Relaxed structures from a DFT study of the bcc Mo(110) / 12.5 C atoms per nm² / bcc Mo(110) junction

They can include metastable forms and reference structures, such as a clean host or a free molecule. Learned potentials proposed many of the starting structures, and made any amorphous part.

The stack (C7Mo80), relaxed in r2SCAN under constraints:
87
Lattice="7.7178 0 0 2.5726 7.2764 0 0 0 34" pbc="T T F"
Mo 3.859 0 6.5
Mo 1.286 0.91 6.5
Mo 6.431 1.819 6.5
Mo 3.859 2.729 6.5
Mo 1.286 3.638 6.5
Mo 6.431 4.548 6.5
Mo 3.859 5.457 6.5
Mo 9.004 6.367 6.5
Mo 0 0 8.728
Mo 5.145 0.91 8.728
Mo 2.573 1.819 8.728
Mo 7.718 2.729 8.728
Mo 5.145 3.638 8.728
Mo 2.573 4.548 8.728
Mo 7.718 5.457 8.728
Mo 5.145 6.367 8.728
Mo 1.263 0.931 10.941
Mo 6.446 4.544 10.946
Mo 3.833 5.46 10.921
Mo 6.454 7.271 10.935
Mo 6.438 1.818 10.98
Mo 3.863 2.715 10.958
Mo 8.999 3.63 10.985
Mo 9.006 6.35 10.977
Mo 5.078 6.498 13.046
Mo 5.119 3.776 13.143
Mo 5.21 0.883 13.239
Mo 2.639 1.81 13.19
Mo 2.563 4.481 13.213
Mo 2.576 7.185 13.223
Mo 7.744 2.614 13.305
Mo 7.701 5.367 13.288
C 5.979 2.433 14.443
C 5.923 5.275 14.429
Mo 1.421 0.801 15.373
Mo 4.094 2.526 15.445
Mo 4.004 5.334 15.512
Mo 9.069 6.084 15.48
Mo 6.469 7.06 15.531
Mo 1.595 3.354 15.659
Mo 6.737 4.019 15.841
Mo 6.701 1.283 15.948
C 4.771 6.831 16.847
C 4.807 1.271 16.914
C 4.908 3.996 16.88
C 2.329 4.936 16.883
C 7.42 5.762 16.883
Mo 3.039 1.031 18.088
Mo 3.117 6.512 18.106
Mo 8.253 1.954 18.166
Mo 3.258 3.697 18.246
Mo 5.759 5.463 18.183
Mo 8.248 7.222 18.248
Mo 5.734 2.679 18.304
Mo 8.397 4.535 18.257
Mo 1.862 0.05 20.42
Mo 7.025 0.938 20.452
Mo 4.438 1.836 20.484
Mo 1.877 2.755 20.452
Mo 7.021 3.677 20.48
Mo 4.435 4.605 20.454
Mo 9.609 5.495 20.474
Mo 7 6.408 20.457
Mo 5.737 0.025 22.69
Mo 3.158 0.938 22.692
Mo 8.313 1.842 22.686
Mo 5.736 2.759 22.686
Mo 3.164 3.663 22.687
Mo 8.307 4.574 22.688
Mo 5.732 5.491 22.692
Mo 3.161 6.398 22.689
Mo 1.877 0.026 24.917
Mo 7.023 0.936 24.917
Mo 4.45 1.845 24.917
Mo 1.877 2.755 24.917
Mo 7.023 3.664 24.917
Mo 4.45 4.574 24.917
Mo 9.595 5.483 24.917
Mo 7.023 6.393 24.917
Mo 5.736 0.026 27.145
Mo 3.164 0.936 27.145
Mo 8.309 1.845 27.145
Mo 5.736 2.755 27.145
Mo 3.164 3.664 27.145
Mo 8.309 4.574 27.145
Mo 5.736 5.483 27.145
Mo 3.164 6.393 27.145

The stack (C7Mo80), relaxed in r2SCAN under constraints:
87
Lattice="7.7178 0 0 2.5726 7.2764 0 0 0 34" pbc="T T F"
Mo 3.859 0 6.5
Mo 1.286 0.91 6.5
Mo 6.431 1.819 6.5
Mo 3.859 2.729 6.5
Mo 1.286 3.638 6.5
Mo 6.431 4.548 6.5
Mo 3.859 5.457 6.5
Mo 9.004 6.367 6.5
Mo 0 0 8.728
Mo 5.145 0.91 8.728
Mo 2.573 1.819 8.728
Mo 7.718 2.729 8.728
Mo 5.145 3.638 8.728
Mo 2.573 4.548 8.728
Mo 7.718 5.457 8.728
Mo 5.145 6.367 8.728
Mo 1.267 0.935 10.945
Mo 3.841 5.463 10.914
Mo 6.459 7.273 10.941
Mo 6.441 1.815 10.979
Mo 3.873 2.712 10.96
Mo 1.286 3.63 10.974
Mo 6.447 4.545 10.953
Mo 9.008 6.358 10.978
Mo 5.076 6.493 13.048
Mo 2.649 1.817 13.2
Mo 5.109 3.743 13.152
Mo 2.584 4.501 13.176
Mo 2.588 7.196 13.226
Mo 5.202 0.881 13.282
Mo 7.747 2.613 13.304
Mo 7.703 5.355 13.264
C 5.928 5.242 14.418
C 5.98 2.426 14.465
Mo 1.481 0.828 15.462
Mo 1.581 3.514 15.464
Mo 4.012 5.311 15.494
Mo 9.066 6.152 15.466
Mo 6.496 6.962 15.477
Mo 4.158 2.4 15.661
Mo 6.789 1.297 15.936
Mo 6.718 3.993 15.859
C 2.349 2.211 16.865
C 4.908 3.934 16.905
C 2.352 4.998 16.865
C 7.433 5.797 16.883
C 4.801 6.744 16.856
Mo 5.637 0.077 18.145
Mo 8.341 1.973 18.137
Mo 3.116 6.519 18.097
Mo 3.149 0.879 18.226
Mo 3.251 3.636 18.193
Mo 8.424 4.597 18.229
Mo 5.769 5.435 18.198
Mo 5.823 2.708 18.338
Mo 1.89 0.038 20.437
Mo 7.054 0.94 20.44
Mo 9.629 5.507 20.439
Mo 4.469 1.844 20.473
Mo 1.911 2.753 20.457
Mo 7.062 3.675 20.47
Mo 4.466 4.601 20.458
Mo 7.063 6.392 20.461
Mo 5.777 0.025 22.685
Mo 3.202 0.934 22.689
Mo 8.348 1.845 22.682
Mo 5.774 2.756 22.684
Mo 3.197 3.67 22.683
Mo 8.351 4.573 22.692
Mo 5.77 5.489 22.681
Mo 3.196 6.401 22.685
Mo 1.914 0.026 24.913
Mo 7.06 0.935 24.913
Mo 4.487 1.845 24.913
Mo 1.914 2.754 24.913
Mo 7.06 3.664 24.913
Mo 4.487 4.574 24.913
Mo 9.632 5.483 24.913
Mo 7.06 6.393 24.913
Mo 5.773 0.026 27.141
Mo 3.201 0.935 27.141
Mo 8.346 1.845 27.141
Mo 5.773 2.754 27.141
Mo 3.201 3.664 27.141
Mo 8.346 4.574 27.141
Mo 5.773 5.483 27.141
Mo 3.201 6.393 27.141

The stack (C7Mo80), relaxed in r2SCAN under constraints:
87
Lattice="7.7178 0 0 2.5726 7.2764 0 0 0 34" pbc="T T F"
Mo 3.859 0 6.5
Mo 1.286 0.91 6.5
Mo 6.431 1.819 6.5
Mo 3.859 2.729 6.5
Mo 1.286 3.638 6.5
Mo 6.431 4.548 6.5
Mo 3.859 5.457 6.5
Mo 9.004 6.367 6.5
Mo 0 0 8.728
Mo 5.145 0.91 8.728
Mo 2.573 1.819 8.728
Mo 7.718 2.729 8.728
Mo 5.145 3.638 8.728
Mo 2.573 4.548 8.728
Mo 7.718 5.457 8.728
Mo 5.145 6.367 8.728
Mo 1.306 0.911 10.945
Mo 6.416 1.842 10.93
Mo 9 6.35 10.936
Mo 3.864 2.732 10.975
Mo 1.294 3.633 10.967
Mo 6.437 4.546 10.973
Mo 3.861 5.456 10.97
Mo 6.436 7.267 10.957
Mo 7.611 0.122 13.059
Mo 5.13 0.869 13.18
Mo 2.585 1.775 13.198
Mo 7.774 2.733 13.209
Mo 5.2 3.579 13.213
Mo 7.757 5.435 13.209
Mo 2.623 4.54 13.259
Mo 5.139 6.287 13.264
C 3.349 6.168 14.407
Mo 3.886 2.608 15.337
Mo 1.304 0.706 15.412
Mo 6.634 4.513 15.44
Mo 6.47 1.777 15.507
Mo 9.162 6.239 15.497
Mo 6.521 7.242 15.518
Mo 1.409 3.41 15.609
Mo 4.162 5.09 15.918
C 7.4 0.438 16.838
C 4.779 1.49 16.831
C 7.405 3.171 16.856
C 2.304 4.893 16.903
C 7.461 5.928 16.85
C 4.853 6.858 16.881
Mo 3.103 1.096 18.134
Mo 5.707 2.907 18.134
Mo 5.727 0.121 18.153
Mo 8.27 1.86 18.239
Mo 8.36 4.594 18.205
Mo 5.82 5.589 18.232
Mo 3.184 6.423 18.233
Mo 3.217 3.708 18.333
Mo 7.028 1.012 20.44
Mo 7.041 6.474 20.443
Mo 1.905 0.09 20.474
Mo 4.478 1.902 20.457
Mo 1.887 2.813 20.475
Mo 7.039 3.727 20.465
Mo 4.477 4.641 20.47
Mo 9.61 5.552 20.484
Mo 5.76 0.086 22.697
Mo 3.19 0.992 22.693
Mo 8.334 1.901 22.694
Mo 5.763 2.813 22.691
Mo 3.193 3.717 22.694
Mo 8.332 4.635 22.693
Mo 5.767 5.541 22.7
Mo 3.185 6.453 22.691
Mo 1.904 0.084 24.923
Mo 7.049 0.993 24.923
Mo 4.476 1.903 24.923
Mo 1.904 2.812 24.923
Mo 7.049 3.722 24.923
Mo 4.476 4.631 24.923
Mo 9.621 5.541 24.923
Mo 7.049 6.45 24.923
Mo 5.762 0.084 27.151
Mo 3.19 0.993 27.151
Mo 8.335 1.903 27.151
Mo 5.762 2.812 27.151
Mo 3.19 3.722 27.151
Mo 8.335 4.631 27.151
Mo 5.762 5.541 27.151
Mo 3.19 6.45 27.151

The stack (C7Mo80), relaxed in r2SCAN under constraints:
87
Lattice="7.7178 0 0 2.5726 7.2764 0 0 0 34" pbc="T T F"
Mo 3.859 0 6.5
Mo 1.286 0.91 6.5
Mo 6.431 1.819 6.5
Mo 3.859 2.729 6.5
Mo 1.286 3.638 6.5
Mo 6.431 4.548 6.5
Mo 3.859 5.457 6.5
Mo 9.004 6.367 6.5
Mo 0 0 8.728
Mo 5.145 0.91 8.728
Mo 2.573 1.819 8.728
Mo 7.718 2.729 8.728
Mo 5.145 3.638 8.728
Mo 2.573 4.548 8.728
Mo 7.718 5.457 8.728
Mo 5.145 6.367 8.728
Mo 1.29 0.907 10.95
Mo 3.858 2.724 10.949
Mo 6.434 1.818 10.959
Mo 1.289 3.634 10.956
Mo 6.432 4.548 10.956
Mo 3.859 5.455 10.959
Mo 9.003 6.365 10.956
Mo 6.433 7.275 10.957
Mo 5.15 0.897 13.183
Mo 2.591 1.795 13.206
Mo 7.732 2.71 13.18
Mo 5.15 3.625 13.189
Mo 2.584 4.528 13.181
Mo 7.731 5.441 13.185
Mo 5.155 6.358 13.185
Mo 2.586 7.268 13.19
Mo 6.4 4.498 15.379
Mo 9.059 6.38 15.378
Mo 1.341 0.87 15.463
Mo 6.466 1.798 15.457
Mo 3.874 2.661 15.461
Mo 8.996 3.649 15.456
Mo 3.868 5.416 15.457
Mo 6.514 7.159 15.498
C 7.389 0.504 16.802
C 4.816 1.33 16.808
C 2.226 2.31 16.802
C 7.355 3.289 16.796
C 4.782 4.115 16.802
C 2.165 5.078 16.796
C 4.86 6.817 16.808
Mo 3.175 0.97 18.148
Mo 8.297 1.958 18.143
Mo 5.705 2.821 18.147
Mo 3.112 3.749 18.14
Mo 8.229 4.736 18.106
Mo 3.158 6.48 18.147
Mo 5.77 0.121 18.225
Mo 5.684 5.516 18.226
Mo 1.869 0.091 20.423
Mo 7.021 0.994 20.415
Mo 4.439 1.909 20.424
Mo 1.862 2.824 20.398
Mo 7.021 3.722 20.421
Mo 4.44 4.628 20.414
Mo 9.588 5.537 20.419
Mo 7.013 6.455 20.419
Mo 5.738 0.072 22.648
Mo 3.163 0.985 22.648
Mo 5.737 2.801 22.645
Mo 8.31 4.62 22.647
Mo 5.74 5.531 22.648
Mo 3.166 6.441 22.645
Mo 8.313 1.895 22.655
Mo 3.163 3.712 22.655
Mo 1.88 0.072 24.876
Mo 7.025 0.981 24.876
Mo 4.452 1.891 24.876
Mo 1.88 2.8 24.876
Mo 7.025 3.71 24.876
Mo 4.452 4.62 24.876
Mo 9.598 5.529 24.876
Mo 7.025 6.439 24.876
Mo 5.739 0.072 27.104
Mo 3.166 0.981 27.104
Mo 8.311 1.891 27.104
Mo 5.739 2.8 27.104
Mo 3.166 3.71 27.104
Mo 8.311 4.62 27.104
Mo 5.739 5.529 27.104
Mo 3.166 6.439 27.104

The stack (C7Mo79), relaxed in r2SCAN under constraints:
86
Lattice="7.7178 0 0 2.5726 7.2764 0 0 0 34" pbc="T T F"
Mo 3.859 0 6.5
Mo 1.286 0.91 6.5
Mo 6.431 1.819 6.5
Mo 3.859 2.729 6.5
Mo 1.286 3.638 6.5
Mo 6.431 4.548 6.5
Mo 3.859 5.457 6.5
Mo 9.004 6.367 6.5
Mo 0 0 8.728
Mo 5.145 0.91 8.728
Mo 2.573 1.819 8.728
Mo 7.718 2.729 8.728
Mo 5.145 3.638 8.728
Mo 2.573 4.548 8.728
Mo 7.718 5.457 8.728
Mo 5.145 6.367 8.728
Mo 6.434 1.817 10.925
Mo 3.84 2.726 10.936
Mo 6.452 4.546 10.939
Mo 3.844 5.46 10.941
Mo 1.283 0.894 10.973
Mo 1.293 3.632 10.973
Mo 9.018 6.368 10.986
Mo 6.437 7.26 10.951
Mo 5.114 3.785 13.072
Mo 5.161 1.05 13.167
Mo 2.616 1.763 13.176
Mo 7.713 2.645 13.235
Mo 7.719 5.507 13.223
Mo 5.166 6.385 13.215
Mo 2.565 4.43 13.279
Mo 2.589 7.136 13.251
C 6.007 2.501 14.466
C 8.556 6.961 14.519
C 8.53 4.03 14.556
Mo 4.144 2.771 15.489
Mo 6.573 4.241 15.539
Mo 6.625 7.13 15.471
Mo 1.608 2.4 15.629
Mo 4.067 6.09 15.66
Mo 6.831 1.089 15.815
Mo 9.16 5.482 15.836
C 1.114 0.652 16.675
C 4.711 4.324 16.71
C 4.815 1.316 16.776
C 7.33 5.764 16.858
Mo 2.943 1.102 17.929
Mo 3.021 3.849 18.017
Mo 5.55 2.78 18.083
Mo 5.626 5.583 18.093
Mo 8.076 1.963 18.227
Mo 2.975 6.546 18.159
Mo 8.136 7.243 18.172
Mo 8.204 4.517 18.272
Mo 4.275 1.91 20.316
Mo 4.28 4.646 20.348
Mo 1.724 0.09 20.355
Mo 6.858 1.015 20.389
Mo 1.747 2.801 20.375
Mo 6.828 3.745 20.409
Mo 9.447 5.529 20.402
Mo 6.859 6.466 20.397
Mo 5.569 0.09 22.599
Mo 3.006 0.998 22.605
Mo 8.151 1.902 22.6
Mo 5.571 2.819 22.603
Mo 3.009 3.716 22.596
Mo 8.15 4.628 22.607
Mo 5.567 5.552 22.615
Mo 3.008 6.454 22.609
Mo 1.717 0.087 24.832
Mo 6.862 0.997 24.832
Mo 4.29 1.906 24.832
Mo 1.717 2.816 24.832
Mo 6.862 3.725 24.832
Mo 4.29 4.635 24.832
Mo 9.435 5.545 24.832
Mo 6.862 6.454 24.832
Mo 5.576 0.087 27.06
Mo 3.003 0.997 27.06
Mo 8.149 1.906 27.06
Mo 5.576 2.816 27.06
Mo 3.003 3.725 27.06
Mo 8.149 4.635 27.06
Mo 5.576 5.545 27.06
Mo 3.003 6.454 27.06

The stack (C7Mo80), relaxed in r2SCAN under constraints:
87
Lattice="7.7178 0 0 2.5726 7.2764 0 0 0 34" pbc="T T F"
Mo 3.859 0 6.5
Mo 1.286 0.91 6.5
Mo 6.431 1.819 6.5
Mo 3.859 2.729 6.5
Mo 1.286 3.638 6.5
Mo 6.431 4.548 6.5
Mo 3.859 5.457 6.5
Mo 9.004 6.367 6.5
Mo 0 0 8.728
Mo 5.145 0.91 8.728
Mo 2.573 1.819 8.728
Mo 7.718 2.729 8.728
Mo 5.145 3.638 8.728
Mo 2.573 4.548 8.728
Mo 7.718 5.457 8.728
Mo 5.145 6.367 8.728
Mo 3.844 2.736 10.92
Mo 6.458 4.545 10.944
Mo 3.843 5.48 10.939
Mo 1.285 0.901 10.969
Mo 6.448 1.816 10.956
Mo 1.288 3.63 10.975
Mo 9.01 6.362 10.984
Mo 6.447 7.263 10.953
Mo 5.086 3.765 13.068
Mo 5.107 1.013 13.165
Mo 2.586 1.773 13.164
Mo 2.592 4.474 13.221
Mo 5.22 6.362 13.194
Mo 7.689 2.637 13.263
Mo 7.771 5.426 13.276
Mo 2.594 7.16 13.295
C 5.916 2.526 14.455
C 8.569 6.969 14.473
Mo 1.513 0.838 15.44
Mo 1.338 3.445 15.389
Mo 4.069 5.396 15.431
Mo 3.984 2.59 15.503
Mo 6.534 4.146 15.635
Mo 6.701 6.941 15.607
Mo 6.668 1.221 15.839
Mo 9.317 5.823 15.979
C 2.252 2.333 16.84
C 4.747 4.016 16.848
C 4.98 6.814 16.773
C 4.844 1.195 16.873
Mo 2.997 3.876 18.046
Mo 3.333 6.799 18.027
Mo 3.198 1 18.146
Mo 8.239 2.034 18.068
Mo 7.877 4.504 18.11
Mo 5.592 2.689 18.207
Mo 5.594 5.446 18.217
C 9.529 5.572 18.175
Mo 8.311 7.273 18.331
Mo 1.801 0.106 20.423
Mo 6.969 1.012 20.441
Mo 4.36 1.919 20.438
Mo 1.8 2.819 20.404
Mo 4.372 4.623 20.441
Mo 9.541 5.533 20.365
Mo 6.947 3.712 20.463
Mo 6.924 6.442 20.454
Mo 5.662 0.074 22.647
Mo 3.088 0.994 22.665
Mo 8.238 1.897 22.671
Mo 5.658 2.803 22.665
Mo 3.077 3.725 22.654
Mo 8.237 4.622 22.661
Mo 5.658 5.536 22.671
Mo 3.092 6.449 22.652
Mo 1.804 0.08 24.887
Mo 6.949 0.989 24.887
Mo 4.377 1.899 24.887
Mo 1.804 2.808 24.887
Mo 6.949 3.718 24.887
Mo 4.377 4.627 24.887
Mo 9.522 5.537 24.887
Mo 6.949 6.447 24.887
Mo 5.663 0.08 27.115
Mo 3.09 0.989 27.115
Mo 8.236 1.899 27.115
Mo 5.663 2.808 27.115
Mo 3.09 3.718 27.115
Mo 8.236 4.627 27.115
Mo 5.663 5.537 27.115
Mo 3.09 6.447 27.115

The stack (C7Mo79), relaxed in r2SCAN under constraints:
86
Lattice="7.7178 0 0 2.5726 7.2764 0 0 0 34" pbc="T T F"
Mo 3.859 0 6.5
Mo 1.286 0.91 6.5
Mo 6.431 1.819 6.5
Mo 3.859 2.729 6.5
Mo 1.286 3.638 6.5
Mo 6.431 4.548 6.5
Mo 3.859 5.457 6.5
Mo 9.004 6.367 6.5
Mo 0 0 8.728
Mo 5.145 0.91 8.728
Mo 2.573 1.819 8.728
Mo 7.718 2.729 8.728
Mo 5.145 3.638 8.728
Mo 2.573 4.548 8.728
Mo 7.718 5.457 8.728
Mo 5.145 6.367 8.728
Mo 3.861 2.726 10.948
Mo 3.859 0 10.958
Mo 1.292 0.906 10.962
Mo 6.426 1.825 10.959
Mo 9.002 3.636 10.954
Mo 6.425 4.546 10.958
Mo 3.863 5.448 10.951
Mo 9.006 6.368 10.955
Mo 0.017 0.008 13.147
Mo 5.125 0.927 13.176
Mo 2.573 1.823 13.181
Mo 7.705 2.722 13.199
Mo 5.159 3.615 13.227
Mo 2.59 4.525 13.187
Mo 7.706 5.447 13.151
Mo 5.164 6.344 13.221
Mo 8.942 6.468 15.228
Mo 1.321 1.028 15.405
Mo 9 3.783 15.409
Mo 6.399 7.118 15.433
Mo 6.481 1.718 15.532
Mo 3.905 2.592 15.528
Mo 6.457 4.394 15.528
Mo 3.828 5.497 15.469
C 4.699 4.09 16.748
C 2.103 5.346 16.706
C 2.153 2.442 16.757
C 4.705 6.938 16.755
Mo 8.023 5.811 17.802
Mo 8.069 2.423 17.911
Mo 2.934 6.867 17.937
C 6.366 0.78 17.957
Mo 3.048 1.048 18.029
Mo 5.435 2.713 18.047
Mo 2.848 3.943 18.037
Mo 5.426 5.516 18.057
C 5.101 0.653 18.7
C 8.597 4.161 18.949
Mo 6.838 1.135 20.199
Mo 6.894 3.957 20.182
Mo 1.673 0.215 20.278
Mo 4.267 4.789 20.298
Mo 9.422 5.628 20.29
Mo 6.857 6.66 20.292
Mo 4.261 2.087 20.359
Mo 1.754 2.844 20.375
Mo 5.571 0.222 22.512
Mo 8.123 2.039 22.516
Mo 5.577 2.953 22.505
Mo 2.988 3.864 22.542
Mo 8.134 4.769 22.517
Mo 5.565 5.676 22.52
Mo 2.992 6.6 22.524
Mo 3.005 1.116 22.557
Mo 1.709 0.223 24.75
Mo 6.854 1.133 24.75
Mo 4.282 2.042 24.75
Mo 1.709 2.952 24.75
Mo 6.854 3.861 24.75
Mo 4.282 4.771 24.75
Mo 9.427 5.681 24.75
Mo 6.854 6.59 24.75
Mo 5.568 0.223 26.978
Mo 2.995 1.133 26.978
Mo 8.14 2.042 26.978
Mo 5.568 2.952 26.978
Mo 2.995 3.861 26.978
Mo 8.14 4.771 26.978
Mo 5.568 5.681 26.978
Mo 2.995 6.59 26.978

The stack (C7Mo79), relaxed in r2SCAN under constraints:
86
Lattice="7.7178 0 0 2.5726 7.2764 0 0 0 34" pbc="T T F"
Mo 3.859 0 6.5
Mo 1.286 0.91 6.5
Mo 6.431 1.819 6.5
Mo 3.859 2.729 6.5
Mo 1.286 3.638 6.5
Mo 6.431 4.548 6.5
Mo 3.859 5.457 6.5
Mo 9.004 6.367 6.5
Mo 0 0 8.728
Mo 5.145 0.91 8.728
Mo 2.573 1.819 8.728
Mo 7.718 2.729 8.728
Mo 5.145 3.638 8.728
Mo 2.573 4.548 8.728
Mo 7.718 5.457 8.728
Mo 5.145 6.367 8.728
Mo 3.853 2.726 10.924
Mo 6.448 4.542 10.945
Mo 3.85 5.476 10.93
Mo 1.285 0.898 10.972
Mo 6.451 1.817 10.966
Mo 1.283 3.631 10.957
Mo 9.007 6.364 10.975
Mo 6.442 7.262 10.963
Mo 5.085 3.77 13.086
Mo 5.144 1.005 13.171
Mo 2.598 1.809 13.169
Mo 2.589 4.503 13.176
Mo 5.199 6.368 13.213
Mo 7.718 2.638 13.28
Mo 7.753 5.418 13.267
Mo 2.583 7.159 13.253
C 5.973 2.499 14.468
C 8.556 6.831 14.512
Mo 1.554 0.984 15.399
Mo 4.027 2.594 15.445
Mo 1.426 3.869 15.494
Mo 3.783 5.451 15.539
Mo 6.522 4.177 15.566
Mo 6.625 6.92 15.558
Mo 6.615 1.027 15.71
C 2.183 2.435 16.731
C 2.063 5.367 16.746
C 4.806 1.198 16.79
C 4.763 4.083 16.752
C 4.784 6.863 16.754
Mo 3.089 1.017 18.02
Mo 8.2 2.144 18.009
Mo 3.032 3.871 18.006
Mo 8.146 4.821 18.029
Mo 3.074 6.696 18.048
Mo 5.634 2.754 18.117
Mo 5.612 5.497 18.108
Mo 5.687 0.079 18.275
Mo 1.775 0.19 20.327
Mo 4.337 2.004 20.344
Mo 1.76 2.91 20.296
Mo 6.92 3.805 20.347
Mo 4.343 4.726 20.333
Mo 6.936 1.083 20.366
Mo 9.515 5.604 20.351
Mo 6.905 6.533 20.373
Mo 5.637 0.159 22.571
Mo 3.055 1.08 22.572
Mo 8.214 1.984 22.573
Mo 5.632 2.891 22.568
Mo 3.061 3.802 22.575
Mo 8.207 4.703 22.568
Mo 5.632 5.621 22.572
Mo 3.061 6.531 22.572
Mo 1.778 0.162 24.799
Mo 6.923 1.071 24.799
Mo 4.351 1.981 24.799
Mo 1.778 2.89 24.799
Mo 6.923 3.8 24.799
Mo 4.351 4.71 24.799
Mo 9.496 5.619 24.799
Mo 6.923 6.529 24.799
Mo 5.637 0.162 27.027
Mo 3.064 1.071 27.027
Mo 8.209 1.981 27.027
Mo 5.637 2.89 27.027
Mo 3.064 3.8 27.027
Mo 8.209 4.71 27.027
Mo 5.637 5.619 27.027
Mo 3.064 6.529 27.027

The stack (C7Mo79), relaxed in r2SCAN under constraints:
86
Lattice="7.7178 0 0 2.5726 7.2764 0 0 0 34" pbc="T T F"
Mo 3.859 0 6.5
Mo 1.286 0.91 6.5
Mo 6.431 1.819 6.5
Mo 3.859 2.729 6.5
Mo 1.286 3.638 6.5
Mo 6.431 4.548 6.5
Mo 3.859 5.457 6.5
Mo 9.004 6.367 6.5
Mo 0 0 8.728
Mo 5.145 0.91 8.728
Mo 2.573 1.819 8.728
Mo 7.718 2.729 8.728
Mo 5.145 3.638 8.728
Mo 2.573 4.548 8.728
Mo 7.718 5.457 8.728
Mo 5.145 6.367 8.728
Mo 1.286 0.921 10.949
Mo 3.873 2.707 10.936
Mo 8.994 3.639 10.936
Mo 3.858 5.457 10.934
Mo 3.863 0.004 10.975
Mo 6.426 1.822 10.971
Mo 6.44 4.557 10.961
Mo 8.993 6.374 10.961
Mo 2.586 4.405 13.1
Mo 2.577 7.187 13.15
Mo 2.559 1.769 13.198
Mo 7.71 2.766 13.236
Mo 5.096 3.665 13.175
Mo 5.135 6.341 13.182
Mo 5.151 0.998 13.274
Mo 7.719 5.506 13.251
C 6.927 1.414 14.521
C 9.506 5.743 14.478
Mo 6.264 4.343 15.41
Mo 6.236 7.133 15.444
Mo 1.154 1.255 15.452
Mo 3.734 2.713 15.526
Mo 3.697 5.594 15.483
Mo 8.823 4.219 15.698
Mo 8.941 7.232 15.766
C 7.412 5.743 16.613
C 4.681 1.301 16.696
C 1.946 2.65 16.747
C 4.614 4.174 16.734
C 4.533 7.036 16.724
Mo 2.876 1.193 17.978
Mo 5.511 5.619 17.973
Mo 7.97 2.154 18.103
Mo 5.459 2.795 18.08
Mo 2.915 4.023 18.071
Mo 2.895 6.769 18.086
Mo 5.413 0.086 18.256
Mo 8.038 4.731 18.321
Mo 1.604 0.229 20.314
Mo 4.167 2.063 20.335
Mo 4.184 4.783 20.341
Mo 6.745 1.138 20.385
Mo 1.618 2.926 20.361
Mo 6.723 3.866 20.4
Mo 9.351 5.676 20.401
Mo 6.714 6.602 20.4
Mo 5.462 0.223 22.595
Mo 2.886 1.136 22.6
Mo 8.041 2.034 22.591
Mo 5.458 2.947 22.597
Mo 2.898 3.859 22.6
Mo 8.038 4.761 22.596
Mo 5.455 5.685 22.597
Mo 2.896 6.588 22.6
Mo 1.605 0.22 24.825
Mo 6.75 1.13 24.825
Mo 4.177 2.039 24.825
Mo 1.605 2.949 24.825
Mo 6.75 3.858 24.825
Mo 4.177 4.768 24.825
Mo 9.322 5.678 24.825
Mo 6.75 6.587 24.825
Mo 5.463 0.22 27.053
Mo 2.891 1.13 27.053
Mo 8.036 2.039 27.053
Mo 5.463 2.949 27.053
Mo 2.891 3.858 27.053
Mo 8.036 4.768 27.053
Mo 5.463 5.678 27.053
Mo 2.891 6.587 27.053

The stack (C7Mo79), relaxed in r2SCAN under constraints:
86
Lattice="7.7178 0 0 2.5726 7.2764 0 0 0 34" pbc="T T F"
Mo 3.859 0 6.5
Mo 1.286 0.91 6.5
Mo 6.431 1.819 6.5
Mo 3.859 2.729 6.5
Mo 1.286 3.638 6.5
Mo 6.431 4.548 6.5
Mo 3.859 5.457 6.5
Mo 9.004 6.367 6.5
Mo 0 0 8.728
Mo 5.145 0.91 8.728
Mo 2.573 1.819 8.728
Mo 7.718 2.729 8.728
Mo 5.145 3.638 8.728
Mo 2.573 4.548 8.728
Mo 7.718 5.457 8.728
Mo 5.145 6.367 8.728
Mo 1.291 0.911 10.95
Mo 3.863 0.007 10.962
Mo 6.426 1.827 10.971
Mo 3.863 2.728 10.951
Mo 8.996 3.637 10.963
Mo 6.43 4.546 10.951
Mo 3.863 5.451 10.961
Mo 9.001 6.364 10.95
Mo 7.714 0.005 13.148
Mo 5.143 0.929 13.193
Mo 2.582 1.843 13.194
Mo 7.7 2.739 13.19
Mo 5.146 3.636 13.248
Mo 2.567 4.535 13.159
Mo 7.69 5.46 13.196
Mo 5.158 6.367 13.16
Mo 1.288 0.897 15.278
Mo 9.016 6.358 15.282
Mo 3.794 5.553 15.429
Mo 3.865 0.059 15.516
Mo 3.89 2.794 15.457
Mo 8.947 3.65 15.51
Mo 6.363 4.539 15.458
Mo 6.506 1.713 15.6
C 5.527 3.096 16.812
C 2.854 4.187 16.779
C 5.393 5.979 16.782
C 5.655 0.045 16.88
C 8.364 1.957 16.882
Mo 1.794 0.102 17.993
Mo 4.551 4.478 18.031
Mo 9.597 5.617 18
Mo 4.793 1.572 18.091
Mo 2.197 2.715 18.085
Mo 7.209 3.28 18.093
Mo 7 6.109 18.087
C 7.58 0.196 18.861
C 6.735 1.389 18.956
Mo 3.298 0.77 20.293
Mo 0.724 1.693 20.308
Mo 3.296 3.511 20.346
Mo 8.469 4.425 20.288
Mo 5.881 5.342 20.347
Mo 8.45 7.164 20.31
Mo 3.346 6.187 20.387
Mo 5.824 2.684 20.455
Mo 7.156 0.796 22.582
Mo 4.579 1.697 22.579
Mo 2.012 2.615 22.566
Mo 7.166 3.525 22.578
Mo 4.576 4.445 22.609
Mo 2.003 5.346 22.565
Mo 7.158 6.251 22.567
Mo 4.584 7.172 22.567
Mo 3.296 0.798 24.805
Mo 0.724 1.708 24.805
Mo 5.869 2.617 24.805
Mo 3.296 3.527 24.805
Mo 8.442 4.437 24.805
Mo 5.869 5.346 24.805
Mo 3.296 6.256 24.805
Mo 8.442 7.165 24.805
Mo 7.155 0.798 27.033
Mo 4.583 1.708 27.033
Mo 2.01 2.617 27.033
Mo 7.155 3.527 27.033
Mo 4.583 4.437 27.033
Mo 2.01 5.346 27.033
Mo 7.155 6.256 27.033
Mo 4.583 7.165 27.033
